Relaxed crystal structures

Sn3Se2S2 (C2/m), relaxed in optB86b-vdW:
{"group": "C2/m", "cell": {"a": 12.28, "b": 3.922, "c": 8.535, "beta": 114.31}, "sites": [["Sn", "2a", 0, 0, 0], ["Sn", "4i", 0.3624, 0, 0.2761], ["Se", "4i", 0.0413, 0, 0.3316], ["S", "4i", 0.3436, 0, 0.9518]]}

Pb3S2I2 (C2/m), relaxed in optB86b-vdW:
{"group": "C2/m", "cell": {"a": 14.011, "b": 4.245, "c": 8.16, "beta": 98.63}, "sites": [["Pb", "2a", 0, 0, 0], ["Pb", "4i", 0.2391, 0, 0.7803], ["S", "4i", 0.366, 0, 0.0794], ["I", "4i", 0.1133, 0, 0.3743]]}

Sn3S2Br2 (C2/m), relaxed in optB86b-vdW:
{"group": "C2/m", "cell": {"a": 16.058, "b": 4.09, "c": 6.277, "beta": 105.23}, "sites": [["Sn", "2a", 0, 0, 0], ["Sn", "4i", 0.2482, 0, 0.7683], ["S", "4i", 0.1618, 0, 0.3399], ["Br", "4i", 0.4206, 0, 0.2292]]}

Pb3S2Br2 (C2/m), relaxed in optB86b-vdW:
{"group": "C2/m", "cell": {"a": 13.92, "b": 4.198, "c": 7.659, "beta": 98.14}, "sites": [["Pb", "2a", 0, 0, 0], ["Pb", "4i", 0.243, 0, 0.7661], ["S", "4i", 0.3655, 0, 0.0901], ["Br", "4i", 0.1133, 0, 0.3703]]}

Pb3S2Cl2 (C2/m), relaxed in optB86b-vdW:
{"group": "C2/m", "cell": {"a": 13.225, "b": 4.187, "c": 8.398, "beta": 107.5}, "sites": [["Pb", "2a", 0, 0, 0], ["Pb", "4i", 0.2237, 0, 0.6907], ["S", "4i", 0.1447, 0, 0.3368], ["Cl", "4i", 0.37, 0, 0.0779]]}

Sn3S2Cl2 (C2/m), relaxed in optB86b-vdW:
{"group": "C2/m", "cell": {"a": 15.563, "b": 4.029, "c": 6.193, "beta": 103.17}, "sites": [["Sn", "2a", 0, 0, 0], ["Sn", "4i", 0.2454, 0, 0.7689], ["S", "4i", 0.1597, 0, 0.3441], ["Cl", "4i", 0.4202, 0, 0.2137]]}
